Relaxed point defects in GeAs4Se8 (F-43m)

Each is one defect in a periodic cell, named by the atoms that it adds and removes. Nearby atoms may have rearranged, and its site needn't be the most stable one. Unless it was free, the lattice is the bulk crystal's, which may come from another functional.

Sn in place of one As atom (As15Ge4Se32Sn, charge -1), relaxed in r2SCAN+rVV10:
52
Lattice="0 10.9749 0 -10.9749 0 0 0 0 10.9749" pbc="T T T"
Se -6.843 4.126 1.205
As -6.718 1.226 1.251
Se -4.164 1.3 1.304
As -9.746 4.247 1.251
Se -1.316 4.185 1.331
As -1.266 6.749 1.271
Se -9.672 6.804 1.304
Se -1.347 9.623 1.339
Se -6.787 9.654 1.331
As -4.224 9.702 1.268
Se -9.616 1.355 1.385
Se -4.128 6.845 1.38
Se -6.832 1.193 4.126
Se -9.775 4.137 4.13
Sn -6.89 4.074 4.105
Se -1.436 6.94 4.136
Se -4.031 9.534 4.136
As -9.721 1.253 4.24
Se -1.271 1.349 4.181
Se -4.073 4.158 4.181
As -4.305 6.668 4.207
Se -6.814 6.894 4.183
Se -9.621 9.7 4.181
As -1.251 9.716 4.225
Ge -0.072 5.561 5.493
Ge -5.41 10.899 5.492
As -1.244 1.271 6.729
As -4.28 4.203 6.703
As -6.773 6.685 6.703
As -9.693 9.731 6.728
Se -9.645 1.326 6.784
Se -4.218 6.753 6.767
Se -1.293 9.675 6.798
Se -4.09 1.316 6.877
Se -6.813 4.157 6.942
Se -1.36 4.181 6.91
Se -9.652 6.879 6.878
Se -6.79 9.613 6.91
Se -1.38 1.356 9.61
Se -4.06 4.115 9.624
Se -6.856 6.912 9.625
Se -9.612 9.591 9.61
Se -6.774 1.316 9.676
As -4.228 1.251 9.724
Se -9.656 4.195 9.677
As -1.268 4.259 9.691
As -9.715 6.74 9.724
Se -1.3 6.803 9.666
As -6.714 9.705 9.691
Se -4.168 9.667 9.664
Ge -5.454 5.517 10.903
Ge -10.954 0.015 10.953

Sn in place of one As atom (As15Ge4Se32Sn, charge +1), relaxed in r2SCAN+rVV10:
52
Lattice="0 10.9749 0 -10.9749 0 0 0 0 10.9749" pbc="T T T"
Ge -5.464 5.508 0.067
As -6.776 1.189 1.18
As -9.786 4.191 1.181
As -1.247 6.739 1.243
As -4.234 9.721 1.241
Se -4.199 1.3 1.286
Se -1.346 4.147 1.289
Se -9.671 6.771 1.287
Se -6.824 9.626 1.289
Se -1.373 9.596 1.337
Se -9.648 1.324 1.358
Se -6.878 4.093 1.404
Se -4.132 6.84 1.464
Se -6.88 1.408 4.063
Se -9.56 4.087 4.064
Se -1.311 6.824 4.123
Se -4.146 9.657 4.122
As -9.783 1.188 4.192
Se -1.332 1.274 4.153
Sn -6.773 4.193 4.213
Se -4.078 4.217 4.214
Se -6.753 6.889 4.214
Se -9.695 9.638 4.152
As -1.283 9.684 4.233
As -4.199 6.772 4.289
Ge -5.458 0.088 5.495
Ge -10.878 5.51 5.494
As -1.248 1.246 6.74
As -9.721 9.724 6.739
Se -9.666 1.304 6.761
Se -1.312 4.151 6.819
As -4.194 4.277 6.792
As -6.697 6.77 6.791
Se -4.134 6.836 6.832
Se -1.321 9.648 6.806
Se -6.821 9.658 6.819
Se -4.122 1.423 6.883
Se -6.774 4.194 6.918
Se -9.544 6.847 6.883
Se -6.806 1.284 9.627
Se -1.414 1.336 9.588
Se -9.688 4.164 9.628
Se -9.633 9.557 9.588
As -4.237 1.234 9.721
Se -4.152 4.099 9.658
As -1.275 4.235 9.686
As -9.735 6.732 9.724
Se -6.874 6.818 9.659
Se -1.309 6.795 9.652
As -6.739 9.698 9.686
Se -4.176 9.663 9.651
Ge -0.019 10.951 10.929

Sn in place of one As atom (As15Ge4Se32Sn, atomic moments summing to 0.7 μB), loosely relaxed in r2SCAN+rVV10:
52
Lattice="0 10.9749 0 -10.9749 0 0 0 0 10.9749" pbc="T T T"
As -6.752 1.219 1.224
As -9.753 4.218 1.224
Se -4.185 1.299 1.289
Se -6.854 4.116 1.307
Se -1.325 4.171 1.306
Se -9.672 6.786 1.29
As -1.258 6.751 1.255
Se -6.8 9.646 1.305
Se -1.354 9.616 1.339
As -4.221 9.711 1.253
Se -9.63 1.341 1.376
Se -4.132 6.839 1.413
Se -6.863 1.285 4.099
Se -9.683 4.108 4.099
Se -1.38 6.88 4.123
Se -4.091 9.589 4.124
As -9.742 1.23 4.22
Se -1.294 1.31 4.173
Sn -6.833 4.133 4.169
Se -4.086 4.192 4.205
As -4.239 6.731 4.243
Se -6.777 6.881 4.205
Se -9.659 9.677 4.172
As -1.265 9.703 4.224
Ge -0.002 5.535 5.488
Ge -5.437 10.967 5.49
As -1.249 1.262 6.74
As -9.706 9.723 6.738
Se -9.657 1.313 6.771
As -4.224 4.235 6.76
As -6.739 6.74 6.76
Se -4.182 6.789 6.794
Se -1.305 9.665 6.801
Se -4.11 1.356 6.877
Se -6.792 4.175 6.925
Se -1.35 4.169 6.859
Se -9.612 6.859 6.878
Se -6.804 9.619 6.859
Se -1.393 1.351 9.603
Se -4.111 4.103 9.633
Se -6.869 6.859 9.633
Se -9.619 9.576 9.602
As -4.23 1.246 9.718
Se -6.783 1.296 9.656
Se -9.675 4.186 9.656
As -1.27 4.245 9.69
As -9.723 6.739 9.719
Se -1.299 6.798 9.659
As -6.727 9.701 9.69
Se -4.174 9.671 9.658
Ge -10.968 0.001 10.941
Ge -5.46 5.511 10.965
